Relaxed structures from a DFT study of these cases:
- a 2-atom Co cluster on θ-TaN(0001), with a full layer of NH in the places of the next N
- a single Co adatom on θ-TaN(0001), with a full layer of NH in the places of the next N
- a 3-atom Co cluster on θ-TaN(0001), with a full layer of NH in the places of the next N
- a 4-atom Co cluster on θ-TaN(0001), with a full layer of NH in the places of the next N
- a 5-atom Co cluster on θ-TaN(0001), with a full layer of NH in the places of the next N
- a 6-atom Co cluster on θ-TaN(0001), with a full layer of NH in the places of the next N

They can include metastable forms and reference structures, such as a clean host or a free molecule. Learned potentials proposed many of the starting structures, and made any amorphous part.

A slab (Co2H12N48Ta48), relaxed in PBEsol with the first 36 atoms held:
110
Lattice="10.1499 0 0 -5.0749 8.79 0 0 0 29.4" pbc="T T F"
Ta 0 0 2
Ta 5.075 0 2
Ta 2.537 1.465 2
Ta 7.612 1.465 2
Ta 0 2.93 2
Ta 5.075 2.93 2
Ta -2.538 4.395 2
Ta 2.537 4.395 2
Ta 0 5.86 2
Ta 5.075 5.86 2
Ta -2.538 7.325 2
Ta 2.537 7.325 2
N 3.383 0 3.44
N 8.458 0 3.44
N 0.846 1.465 3.44
N 5.921 1.465 3.44
N -1.692 2.93 3.44
N 3.383 2.93 3.44
N 0.846 4.395 3.44
N 5.921 4.395 3.44
N -1.692 5.86 3.44
N 3.383 5.86 3.44
N -4.229 7.325 3.44
N 0.846 7.325 3.44
Ta 0 0 4.88
Ta 5.075 0 4.88
Ta 2.537 1.465 4.88
Ta 7.612 1.465 4.88
Ta 0 2.93 4.88
Ta 5.075 2.93 4.88
Ta -2.538 4.395 4.88
Ta 2.537 4.395 4.88
Ta 0 5.86 4.88
Ta 5.075 5.86 4.88
Ta -2.538 7.325 4.88
Ta 2.537 7.325 4.88
N 0.843 1.462 6.304
N 5.923 1.464 6.312
N 3.383 2.93 6.304
N 8.455 2.929 6.31
N 0.842 4.399 6.311
N 5.925 4.396 6.304
N -1.689 5.862 6.316
N 3.381 5.865 6.311
N -4.227 7.327 6.31
N 0.846 7.324 6.317
N -1.692 8.787 6.312
N 3.38 8.788 6.316
Ta 2.533 1.463 7.744
Ta -0.003 2.927 7.75
Ta 5.078 2.933 7.744
Ta 2.537 4.396 7.747
Ta 5.079 5.861 7.75
Ta 7.613 1.46 7.764
Ta -2.53 4.398 7.758
Ta 0.003 5.864 7.777
Ta -2.534 7.322 7.764
Ta 2.532 7.324 7.778
Ta 0.001 8.787 7.759
Ta 5.068 8.785 7.757
N 3.368 0.005 9.149
N 0.84 1.454 9.146
N 5.924 1.48 9.149
N 3.379 2.936 9.14
N 5.933 4.394 9.146
N 8.448 2.926 9.16
N 0.85 4.387 9.153
N -1.671 5.862 9.183
N 3.388 5.852 9.153
N -4.221 7.332 9.16
N 0.844 7.327 9.215
N 3.371 8.773 9.183
Ta 4.995 0.138 10.588
Ta 2.519 1.483 10.586
Ta -0.009 2.904 10.596
Ta 5.068 2.955 10.586
Ta -2.516 4.397 10.611
Ta 2.552 4.369 10.592
Ta 5.101 5.855 10.596
Ta 5.062 8.772 10.611
Ta 7.616 1.492 10.652
Ta 0.057 5.793 10.683
Ta 2.567 7.242 10.683
Ta -2.563 7.336 10.651
N 0.838 1.451 11.839
N 3.385 2.927 11.834
N 0.864 4.294 11.84
N 5.937 4.394 11.839
N 3.461 5.794 11.84
N -1.683 2.94 11.86
N 5.907 7.322 11.86
N 3.298 0.02 11.952
N 8.446 0.027 11.964
N 5.946 1.55 11.952
N -1.709 5.884 11.964
N 1.145 6.807 12.43
Co -0.555 7.421 12.399
Co 1.463 8.587 12.4
H 3.01 0.473 12.826
H 5.698 2.026 12.826
H 8.868 0.092 12.897
H 0.837 1.489 12.86
H -1.685 2.922 12.88
H 3.361 2.968 12.854
H 0.851 4.257 12.86
H 5.904 4.415 12.86
H -1.975 5.551 12.898
H 3.5 5.787 12.86
H 5.924 7.316 12.881
H 1.52 6.158 13.134

A slab (Co2H12N48Ta48, net moment 9 μB), relaxed in r2SCAN+rVV10 with the first 36 atoms held:
110
Lattice="10.1499 0 0 -5.0749 8.79 0 0 0 29.4" pbc="T T F"
Ta 0 0 2
Ta 5.075 0 2
Ta 2.537 1.465 2
Ta 7.612 1.465 2
Ta 0 2.93 2
Ta 5.075 2.93 2
Ta -2.538 4.395 2
Ta 2.537 4.395 2
Ta 0 5.86 2
Ta 5.075 5.86 2
Ta -2.538 7.325 2
Ta 2.537 7.325 2
N 3.383 0 3.44
N 8.458 0 3.44
N 0.846 1.465 3.44
N 5.921 1.465 3.44
N -1.692 2.93 3.44
N 3.383 2.93 3.44
N 0.846 4.395 3.44
N 5.921 4.395 3.44
N -1.692 5.86 3.44
N 3.383 5.86 3.44
N -4.229 7.325 3.44
N 0.846 7.325 3.44
Ta 0 0 4.88
Ta 5.075 0 4.88
Ta 2.537 1.465 4.88
Ta 7.612 1.465 4.88
Ta 0 2.93 4.88
Ta 5.075 2.93 4.88
Ta -2.538 4.395 4.88
Ta 2.537 4.395 4.88
Ta 0 5.86 4.88
Ta 5.075 5.86 4.88
Ta -2.538 7.325 4.88
Ta 2.537 7.325 4.88
N 3.382 0 6.315
N 8.459 0 6.316
N 0.846 1.465 6.316
N 5.921 1.465 6.314
N -1.692 2.931 6.314
N 3.382 2.929 6.317
N 0.846 4.396 6.314
N 5.92 4.394 6.315
N -1.693 5.861 6.315
N 3.383 5.86 6.314
N -4.229 7.325 6.315
N 0.846 7.325 6.314
Ta 0.004 0.001 7.772
Ta 2.535 1.463 7.775
Ta 7.615 1.465 7.769
Ta -0.001 2.933 7.768
Ta 5.074 2.925 7.77
Ta 2.536 4.393 7.769
Ta 7.61 4.396 7.77
Ta -0.002 5.863 7.767
Ta 5.075 5.857 7.768
Ta -2.539 7.327 7.768
Ta 2.542 7.324 7.769
Ta -0.001 8.789 7.766
N 8.474 0.001 9.18
N 0.847 1.473 9.188
N 5.925 1.455 9.175
N -1.689 2.938 9.176
N 3.374 2.913 9.188
N 0.836 4.401 9.176
N 5.919 4.386 9.177
N -1.699 5.875 9.183
N 3.384 5.855 9.172
N -4.221 7.327 9.185
N 0.848 7.329 9.177
N -1.7 8.785 9.189
Ta 7.623 1.467 10.639
Ta 5.072 2.913 10.644
Ta -0.007 2.954 10.632
Ta 2.531 4.39 10.637
Ta 7.608 4.398 10.645
Ta 5.078 5.838 10.628
Ta -0.005 5.872 10.637
Ta 2.545 7.327 10.639
Ta 0.012 8.787 10.621
Ta 0.007 0.011 10.65
Ta 2.533 1.476 10.67
Ta -2.535 7.32 10.652
N 5.929 1.461 11.879
N 8.453 2.931 11.887
N 3.392 2.951 11.894
N 0.849 4.407 11.88
N 5.913 4.383 11.872
N 3.38 5.861 11.868
N 0.85 7.326 11.875
N 5.863 7.292 11.938
N 3.374 8.785 11.878
N 0.824 1.438 12.022
N -1.69 5.839 11.987
N -1.706 8.783 12.041
H 4.21 0.052 12.635
H 0.269 2.007 12.676
H -1.271 5.476 12.846
H 5.365 7.291 12.826
H 8.439 0.011 12.89
H 5.983 1.482 12.89
H 8.382 2.947 12.898
H 3.421 3.017 12.906
H 0.907 4.419 12.892
H 5.902 4.395 12.885
H 3.368 5.838 12.881
H 0.895 7.315 12.887
Co -2.597 7.22 13.254
Co 1.997 0.636 13.354

A slab (Co2H12N48Ta48, net moment 5.4 μB), relaxed in RPBE with the first 36 atoms held:
110
Lattice="10.1499 0 0 -5.0749 8.79 0 0 0 29.4" pbc="T T F"
Ta 0 0 2
Ta 5.075 0 2
Ta 2.537 1.465 2
Ta 7.612 1.465 2
Ta 0 2.93 2
Ta 5.075 2.93 2
Ta -2.538 4.395 2
Ta 2.537 4.395 2
Ta 0 5.86 2
Ta 5.075 5.86 2
Ta -2.538 7.325 2
Ta 2.537 7.325 2
N 3.383 0 3.44
N 8.458 0 3.44
N 0.846 1.465 3.44
N 5.921 1.465 3.44
N -1.692 2.93 3.44
N 3.383 2.93 3.44
N 0.846 4.395 3.44
N 5.921 4.395 3.44
N -1.692 5.86 3.44
N 3.383 5.86 3.44
N -4.229 7.325 3.44
N 0.846 7.325 3.44
Ta 0 0 4.88
Ta 5.075 0 4.88
Ta 2.537 1.465 4.88
Ta 7.612 1.465 4.88
Ta 0 2.93 4.88
Ta 5.075 2.93 4.88
Ta -2.538 4.395 4.88
Ta 2.537 4.395 4.88
Ta 0 5.86 4.88
Ta 5.075 5.86 4.88
Ta -2.538 7.325 4.88
Ta 2.537 7.325 4.88
N 3.382 0 6.337
N 8.46 0 6.336
N 0.847 1.465 6.338
N 5.921 1.465 6.336
N -1.692 2.931 6.336
N 3.382 2.928 6.338
N 0.846 4.396 6.336
N 5.92 4.394 6.336
N -1.693 5.861 6.337
N 3.383 5.859 6.335
N -4.229 7.325 6.337
N 0.846 7.325 6.335
Ta 0.004 0.001 7.815
Ta 2.535 1.463 7.82
Ta 7.616 1.464 7.811
Ta -0.001 2.932 7.812
Ta 5.073 2.926 7.814
Ta 2.536 4.393 7.813
Ta 7.61 4.397 7.814
Ta -0.002 5.863 7.812
Ta 5.075 5.857 7.812
Ta -2.539 7.327 7.815
Ta 2.541 7.324 7.812
Ta -0.001 8.789 7.81
N 8.473 0 9.243
N 5.925 1.454 9.239
N -1.688 2.938 9.24
N 0.834 4.4 9.243
N 5.917 4.386 9.242
N 3.384 5.854 9.238
N 0.848 7.331 9.242
N 0.849 1.471 9.252
N 3.374 2.914 9.257
N -1.701 5.876 9.251
N -4.22 7.326 9.25
N -1.699 8.786 9.256
Ta 0.008 0.005 10.735
Ta 7.625 1.466 10.723
Ta 5.072 2.912 10.729
Ta -0.006 2.95 10.72
Ta 2.529 4.392 10.727
Ta 7.606 4.4 10.729
Ta 5.076 5.839 10.72
Ta -0.006 5.873 10.728
Ta 2.549 7.325 10.725
Ta 0.018 8.786 10.71
Ta 2.53 1.474 10.766
Ta -2.538 7.325 10.751
N 5.934 1.461 11.989
N 8.451 2.932 11.994
N 3.394 2.957 12.006
N 0.844 4.407 11.989
N 5.917 4.379 11.981
N 3.379 5.856 11.981
N 0.855 7.326 11.985
N 3.376 8.788 11.987
N 0.825 1.429 12.143
N -1.689 5.841 12.067
N 5.855 7.288 12.069
N 3.376 0.009 12.187
H 4.268 0.09 12.717
H 0.232 2.003 12.768
H 5.304 7.375 12.929
H 8.439 0.025 13.005
H 5.994 1.489 13.006
H 3.444 3.032 13.023
H 8.385 2.956 13.01
H 0.875 4.423 13.007
H 5.908 4.395 13
H -1.447 5.556 13.025
H 3.367 5.831 12.999
H 0.896 7.315 13.003
Co -2.679 7.404 13.397
Co 2.075 0.775 13.517

A slab (Co2H12N48Ta48, net moment 11.6 μB), relaxed in r2SCAN+rVV10 with the first 36 atoms held:
110
Lattice="10.1499 0 0 -5.0749 8.79 0 0 0 29.4" pbc="T T F"
Ta 0 0 2
Ta 5.075 0 2
Ta 2.537 1.465 2
Ta 7.612 1.465 2
Ta 0 2.93 2
Ta 5.075 2.93 2
Ta -2.538 4.395 2
Ta 2.537 4.395 2
Ta 0 5.86 2
Ta 5.075 5.86 2
Ta -2.538 7.325 2
Ta 2.537 7.325 2
N 3.383 0 3.44
N 8.458 0 3.44
N 0.846 1.465 3.44
N 5.921 1.465 3.44
N -1.692 2.93 3.44
N 3.383 2.93 3.44
N 0.846 4.395 3.44
N 5.921 4.395 3.44
N -1.692 5.86 3.44
N 3.383 5.86 3.44
N -4.229 7.325 3.44
N 0.846 7.325 3.44
Ta 0 0 4.88
Ta 5.075 0 4.88
Ta 2.537 1.465 4.88
Ta 7.612 1.465 4.88
Ta 0 2.93 4.88
Ta 5.075 2.93 4.88
Ta -2.538 4.395 4.88
Ta 2.537 4.395 4.88
Ta 0 5.86 4.88
Ta 5.075 5.86 4.88
Ta -2.538 7.325 4.88
Ta 2.537 7.325 4.88
N 8.459 0.001 6.314
N 0.845 1.465 6.314
N 5.92 1.464 6.317
N -1.692 2.929 6.314
N 3.383 2.931 6.314
N 0.845 4.396 6.317
N 5.92 4.395 6.314
N -1.691 5.861 6.316
N 3.384 5.859 6.314
N -4.228 7.325 6.317
N 0.844 7.325 6.316
N -1.691 8.789 6.316
Ta 0.002 0.001 7.768
Ta 2.537 1.465 7.767
Ta 7.611 1.462 7.768
Ta -0.002 2.932 7.768
Ta 5.072 2.928 7.768
Ta -2.538 4.395 7.767
Ta 2.536 4.398 7.768
Ta -0.002 5.863 7.773
Ta 5.077 5.859 7.768
Ta -2.533 7.325 7.773
Ta 2.537 7.325 7.767
Ta -0.002 8.787 7.773
N 0.849 1.471 9.174
N 5.914 1.454 9.181
N 3.375 2.929 9.174
N 8.45 2.93 9.174
N 0.839 4.407 9.182
N 5.924 4.389 9.174
N -1.692 5.861 9.18
N 3.386 5.867 9.174
N -4.213 7.325 9.182
N 0.847 7.325 9.181
N -1.692 8.789 9.18
N 3.386 8.782 9.174
Ta 2.531 1.476 10.623
Ta 7.593 1.46 10.638
Ta 0.004 2.946 10.637
Ta 5.08 2.913 10.638
Ta 2.518 4.4 10.639
Ta 7.606 4.384 10.624
Ta 5.087 5.872 10.637
Ta 2.551 7.325 10.624
Ta -5.062 8.777 10.637
Ta 5.083 0.014 10.659
Ta 0.008 5.846 10.66
Ta -2.551 7.325 10.66
N 8.469 0.01 11.866
N 0.832 1.469 11.865
N 5.928 1.48 11.883
N 3.385 2.944 11.865
N 8.461 2.914 11.866
N 0.853 4.38 11.882
N 5.906 4.391 11.866
N 3.394 5.849 11.866
N 5.907 7.325 11.882
N 3.363 0.036 11.958
N -1.712 5.824 11.956
N 0.876 7.325 11.966
H 3.087 0.493 12.827
H -1.984 5.372 12.829
H 1.446 7.324 12.813
H 8.501 0.027 12.877
H 0.806 1.486 12.878
H 5.918 1.465 12.894
H 8.462 2.883 12.878
H 3.383 2.971 12.878
H 0.84 4.395 12.894
H 5.876 4.375 12.878
H 3.428 5.831 12.878
H -4.219 7.322 12.893
Co -0.836 7.327 12.875
Co -0.891 7.307 15.01

A slab (Co2H12N48Ta48, net moment 6.1 μB), relaxed in RPBE with the first 36 atoms held:
110
Lattice="10.1499 0 0 -5.0749 8.79 0 0 0 29.4" pbc="T T F"
Ta 0 0 2
Ta 5.075 0 2
Ta 2.537 1.465 2
Ta 7.612 1.465 2
Ta 0 2.93 2
Ta 5.075 2.93 2
Ta -2.538 4.395 2
Ta 2.537 4.395 2
Ta 0 5.86 2
Ta 5.075 5.86 2
Ta -2.538 7.325 2
Ta 2.537 7.325 2
N 3.383 0 3.44
N 8.458 0 3.44
N 0.846 1.465 3.44
N 5.921 1.465 3.44
N -1.692 2.93 3.44
N 3.383 2.93 3.44
N 0.846 4.395 3.44
N 5.921 4.395 3.44
N -1.692 5.86 3.44
N 3.383 5.86 3.44
N -4.229 7.325 3.44
N 0.846 7.325 3.44
Ta 0 0 4.88
Ta 5.075 0 4.88
Ta 2.537 1.465 4.88
Ta 7.612 1.465 4.88
Ta 0 2.93 4.88
Ta 5.075 2.93 4.88
Ta -2.538 4.395 4.88
Ta 2.537 4.395 4.88
Ta 0 5.86 4.88
Ta 5.075 5.86 4.88
Ta -2.538 7.325 4.88
Ta 2.537 7.325 4.88
N 3.384 -0.001 6.338
N 8.459 0 6.335
N 0.845 1.466 6.335
N 5.92 1.463 6.338
N -1.692 2.929 6.335
N 3.383 2.931 6.335
N 0.845 4.397 6.338
N 5.92 4.394 6.335
N -1.691 5.861 6.338
N 3.384 5.86 6.335
N -4.227 7.325 6.338
N 0.845 7.325 6.338
Ta 0.003 0.001 7.812
Ta 2.537 1.465 7.811
Ta 7.612 1.462 7.812
Ta -0.002 2.932 7.812
Ta 5.072 2.928 7.812
Ta -2.538 4.395 7.811
Ta 2.537 4.398 7.812
Ta -0.002 5.863 7.819
Ta 5.078 5.859 7.812
Ta -2.535 7.325 7.819
Ta 2.538 7.325 7.811
Ta -0.002 8.787 7.819
N 3.383 0 9.246
N 0.846 1.473 9.238
N 5.912 1.451 9.248
N 3.376 2.934 9.238
N 8.451 2.926 9.238
N 0.838 4.409 9.248
N 5.921 4.387 9.238
N -1.692 5.86 9.247
N 3.39 5.864 9.238
N -4.213 7.325 9.248
N 0.845 7.325 9.246
N 3.39 8.786 9.238
Ta 0.008 0 10.725
Ta 2.528 1.48 10.709
Ta 7.608 1.458 10.724
Ta -0.005 2.938 10.724
Ta 5.07 2.923 10.724
Ta 2.533 4.402 10.724
Ta 7.604 4.38 10.709
Ta 5.083 5.86 10.724
Ta 2.555 7.324 10.709
Ta 5.08 0.008 10.755
Ta 0.005 5.851 10.754
Ta -2.548 7.325 10.754
N 8.464 0 11.978
N 0.842 1.47 11.978
N 5.93 1.481 11.993
N 3.38 2.935 11.978
N 8.455 2.925 11.978
N 0.855 4.379 11.993
N 5.917 4.39 11.978
N 3.389 5.86 11.978
N 5.902 7.325 11.993
N 3.366 0.032 12.066
N -1.709 5.83 12.068
N 0.882 7.327 12.066
H 3.106 0.488 12.947
H -1.976 5.369 12.944
H 1.405 7.329 12.948
H 8.492 0.005 12.995
H 0.823 1.494 12.995
H 5.921 1.465 13.011
H 8.445 2.896 12.995
H 3.37 2.964 12.995
H 0.845 4.396 13.011
H 5.898 4.367 12.995
H 3.417 5.856 12.995
H -4.228 7.325 13.011
Co -0.847 7.323 13.081
Co -0.841 7.327 15.217

A slab (Co3H12N48Ta48, net moment 6.4 μB), relaxed in PBEsol with the first 36 atoms held:
111
Lattice="10.1499 0 0 -5.0749 8.79 0 0 0 29.4" pbc="T T F"
Ta 0 0 2
Ta 5.075 0 2
Ta 2.537 1.465 2
Ta 7.612 1.465 2
Ta 0 2.93 2
Ta 5.075 2.93 2
Ta -2.538 4.395 2
Ta 2.537 4.395 2
Ta 0 5.86 2
Ta 5.075 5.86 2
Ta -2.538 7.325 2
Ta 2.537 7.325 2
N 3.383 0 3.44
N 8.458 0 3.44
N 0.846 1.465 3.44
N 5.921 1.465 3.44
N -1.692 2.93 3.44
N 3.383 2.93 3.44
N 0.846 4.395 3.44
N 5.921 4.395 3.44
N -1.692 5.86 3.44
N 3.383 5.86 3.44
N -4.229 7.325 3.44
N 0.846 7.325 3.44
Ta 0 0 4.88
Ta 5.075 0 4.88
Ta 2.537 1.465 4.88
Ta 7.612 1.465 4.88
Ta 0 2.93 4.88
Ta 5.075 2.93 4.88
Ta -2.538 4.395 4.88
Ta 2.537 4.395 4.88
Ta 0 5.86 4.88
Ta 5.075 5.86 4.88
Ta -2.538 7.325 4.88
Ta 2.537 7.325 4.88
N 3.386 -0.001 6.31
N 8.458 0 6.315
N 0.844 1.461 6.31
N 5.923 1.465 6.314
N 3.385 2.929 6.306
N 8.455 2.927 6.31
N 0.845 4.393 6.306
N 5.919 4.397 6.31
N -1.694 5.861 6.306
N 3.384 5.862 6.311
N -4.231 7.327 6.314
N 0.847 7.327 6.311
Ta 2.538 4.394 7.748
Ta -0.001 5.861 7.748
Ta 5.079 0.003 7.763
Ta 2.54 1.463 7.753
Ta 7.613 1.46 7.771
Ta -0.002 2.926 7.753
Ta 5.077 2.931 7.757
Ta 7.609 4.396 7.753
Ta 5.075 5.865 7.763
Ta -2.538 7.327 7.757
Ta 2.54 7.329 7.761
Ta 5.071 8.788 7.771
N 0.84 4.385 9.147
N 0.849 1.46 9.161
N 5.924 1.469 9.172
N 3.386 2.933 9.15
N 8.452 2.931 9.161
N 5.909 4.407 9.164
N -1.691 5.864 9.15
N 3.383 5.856 9.155
N -4.228 7.33 9.172
N 0.842 7.323 9.155
N -1.675 8.786 9.165
N 3.38 8.785 9.196
Ta 5.074 0.006 10.649
Ta 2.557 1.464 10.602
Ta 0.004 2.938 10.606
Ta 5.08 2.942 10.611
Ta 2.528 4.379 10.59
Ta 7.601 4.411 10.602
Ta -0.009 5.844 10.59
Ta 5.081 5.863 10.649
Ta 2.487 7.238 10.613
Ta -2.529 7.335 10.611
Ta 0.028 0.024 10.651
Ta 7.619 1.501 10.651
N 0.904 1.501 11.841
N 3.389 2.932 11.839
N -1.69 2.998 11.841
N 0.842 4.389 11.833
N -1.693 5.866 11.839
N 3.379 0 11.857
N 5.923 4.392 11.856
N 3.382 5.792 11.921
N 0.787 7.29 11.921
N 5.922 1.478 11.951
N -4.219 7.332 11.951
N 8.72 0.453 12.194
Co 4.014 7.454 12.698
Co 1.91 8.669 12.698
H 3.134 5.367 12.825
H 0.544 6.863 12.825
H 3.408 0.011 12.876
H 9.099 1.111 12.884
H 0.962 1.487 12.86
H 5.679 1.861 12.871
H 3.356 2.918 12.859
H -1.731 3.042 12.86
H 0.821 4.352 12.852
H 5.918 4.422 12.876
H -1.688 5.831 12.859
H -3.768 7.314 12.872
Co 2.82 7.815 14.5

A slab (Co3H12N48Ta48, net moment 1.7 μB), relaxed in PBEsol with the first 36 atoms held:
111
Lattice="10.1499 0 0 -5.0749 8.79 0 0 0 29.4" pbc="T T F"
Ta 0 0 2
Ta 5.075 0 2
Ta 2.537 1.465 2
Ta 7.612 1.465 2
Ta 0 2.93 2
Ta 5.075 2.93 2
Ta -2.538 4.395 2
Ta 2.537 4.395 2
Ta 0 5.86 2
Ta 5.075 5.86 2
Ta -2.538 7.325 2
Ta 2.537 7.325 2
N 3.383 0 3.44
N 8.458 0 3.44
N 0.846 1.465 3.44
N 5.921 1.465 3.44
N -1.692 2.93 3.44
N 3.383 2.93 3.44
N 0.846 4.395 3.44
N 5.921 4.395 3.44
N -1.692 5.86 3.44
N 3.383 5.86 3.44
N -4.229 7.325 3.44
N 0.846 7.325 3.44
Ta 0 0 4.88
Ta 5.075 0 4.88
Ta 2.537 1.465 4.88
Ta 7.612 1.465 4.88
Ta 0 2.93 4.88
Ta 5.075 2.93 4.88
Ta -2.538 4.395 4.88
Ta 2.537 4.395 4.88
Ta 0 5.86 4.88
Ta 5.075 5.86 4.88
Ta -2.538 7.325 4.88
Ta 2.537 7.325 4.88
N 3.381 0 6.311
N 8.46 0.003 6.315
N 0.849 1.459 6.308
N 5.921 1.467 6.311
N 3.38 2.93 6.315
N 8.451 2.93 6.308
N 0.849 4.402 6.308
N 5.921 4.393 6.312
N -1.69 5.857 6.315
N 3.381 5.86 6.311
N -4.228 7.326 6.311
N 0.847 7.324 6.311
Ta 0 2.93 7.717
Ta 5.075 0 7.753
Ta 2.539 1.459 7.764
Ta 7.607 1.466 7.764
Ta 5.065 2.93 7.76
Ta 2.539 4.401 7.764
Ta 7.607 4.394 7.764
Ta 0.004 5.864 7.764
Ta 5.075 5.86 7.753
Ta -2.533 7.317 7.76
Ta 2.542 7.333 7.76
Ta -5.071 8.786 7.764
N 0.859 1.442 9.139
N 8.431 2.93 9.139
N 0.859 4.418 9.139
N 8.469 0.019 9.182
N 5.912 1.48 9.164
N 3.361 2.93 9.182
N 5.912 4.38 9.164
N -1.681 5.841 9.182
N 3.375 5.875 9.164
N -4.212 7.325 9.164
N 0.862 7.325 9.164
N -1.7 8.775 9.164
Ta 0 2.93 10.441
Ta 5.075 0 10.595
Ta 5.026 2.93 10.614
Ta 5.075 5.86 10.595
Ta -2.513 7.283 10.614
Ta 2.562 7.367 10.614
Ta 2.534 1.411 10.674
Ta 7.567 1.495 10.674
Ta 2.534 4.45 10.674
Ta 7.566 4.364 10.674
Ta 0.049 5.884 10.674
Ta -5.026 8.766 10.674
N 5.857 1.455 11.852
N 5.857 4.405 11.852
N 3.424 5.911 11.852
N 5.944 7.265 11.852
N 0.869 7.385 11.852
N -1.651 8.74 11.852
N 8.498 0.068 11.982
N 3.304 2.93 11.982
N -1.652 5.792 11.983
N 1.067 1.082 12.334
N 8.015 2.93 12.335
N 1.067 4.778 12.335
Co -0.683 1.748 12.433
Co 1.365 2.93 12.434
Co -0.683 4.112 12.433
H 5.851 1.409 12.872
H 3.73 2.93 12.917
H 5.851 4.451 12.873
H 3.467 5.891 12.872
H -1.865 6.16 12.917
H 5.906 7.237 12.872
H 0.831 7.413 12.872
H 3.21 8.489 12.916
H -1.609 8.759 12.872
H 1.415 0.479 13.092
H 7.319 2.93 13.093
H 1.415 5.381 13.093

A slab (Co3H12N48Ta48, net moment 6.5 μB), relaxed in PBEsol with the first 36 atoms held:
111
Lattice="10.1499 0 0 -5.0749 8.79 0 0 0 29.4" pbc="T T F"
Ta 0 0 2
Ta 5.075 0 2
Ta 2.537 1.465 2
Ta 7.612 1.465 2
Ta 0 2.93 2
Ta 5.075 2.93 2
Ta -2.538 4.395 2
Ta 2.537 4.395 2
Ta 0 5.86 2
Ta 5.075 5.86 2
Ta -2.538 7.325 2
Ta 2.537 7.325 2
N 3.383 0 3.44
N 8.458 0 3.44
N 0.846 1.465 3.44
N 5.921 1.465 3.44
N -1.692 2.93 3.44
N 3.383 2.93 3.44
N 0.846 4.395 3.44
N 5.921 4.395 3.44
N -1.692 5.86 3.44
N 3.383 5.86 3.44
N -4.229 7.325 3.44
N 0.846 7.325 3.44
Ta 0 0 4.88
Ta 5.075 0 4.88
Ta 2.537 1.465 4.88
Ta 7.612 1.465 4.88
Ta 0 2.93 4.88
Ta 5.075 2.93 4.88
Ta -2.538 4.395 4.88
Ta 2.537 4.395 4.88
Ta 0 5.86 4.88
Ta 5.075 5.86 4.88
Ta -2.538 7.325 4.88
Ta 2.537 7.325 4.88
N 3.386 0 6.31
N 8.458 0 6.315
N 0.844 1.461 6.31
N 5.924 1.465 6.314
N 3.385 2.929 6.305
N 8.455 2.926 6.31
N 0.845 4.394 6.305
N 5.919 4.397 6.31
N -1.693 5.861 6.305
N 3.384 5.862 6.311
N -4.231 7.328 6.314
N 0.847 7.327 6.312
Ta 2.538 4.393 7.748
Ta -0.002 5.859 7.748
Ta 5.078 0.003 7.761
Ta 2.539 1.463 7.752
Ta 7.613 1.46 7.77
Ta -0.003 2.926 7.752
Ta 5.076 2.931 7.757
Ta 7.609 4.396 7.752
Ta 5.075 5.864 7.761
Ta -2.538 7.327 7.757
Ta 2.539 7.328 7.761
Ta 5.07 8.788 7.77
N 3.386 2.933 9.149
N 0.839 4.384 9.147
N -1.691 5.864 9.149
N 0.85 1.46 9.161
N 5.922 1.47 9.17
N 8.451 2.931 9.161
N 5.907 4.408 9.163
N 3.384 5.857 9.154
N -4.226 7.329 9.17
N 0.842 7.324 9.154
N -1.674 8.785 9.163
N 3.38 8.786 9.196
Ta 0.029 0.023 10.65
Ta 5.075 0.009 10.648
Ta 2.557 1.463 10.6
Ta 7.617 1.502 10.65
Ta 0.004 2.938 10.604
Ta 5.08 2.944 10.61
Ta 2.528 4.378 10.589
Ta 7.601 4.411 10.6
Ta -0.01 5.843 10.589
Ta 5.082 5.864 10.648
Ta 2.486 7.236 10.609
Ta -2.528 7.337 10.61
N 0.904 1.501 11.839
N 3.389 2.932 11.838
N -1.69 2.999 11.839
N 0.841 4.388 11.831
N -1.693 5.866 11.838
N 3.381 0.001 11.855
N 5.922 4.394 11.855
N 3.381 5.79 11.92
N 0.786 7.289 11.92
N 5.921 1.48 11.95
N -4.217 7.333 11.95
N 8.722 0.457 12.192
Co 4.017 7.452 12.685
Co 1.907 8.67 12.685
H 3.138 5.371 12.827
H 0.545 6.868 12.828
H 3.409 0.007 12.875
H 9.1 1.112 12.886
H 0.961 1.485 12.859
H 5.677 1.852 12.875
H 3.354 2.915 12.859
H -1.733 3.04 12.859
H 0.821 4.351 12.85
H 5.914 4.421 12.875
H -1.69 5.828 12.859
H -3.773 7.307 12.875
Co 2.82 7.816 14.482
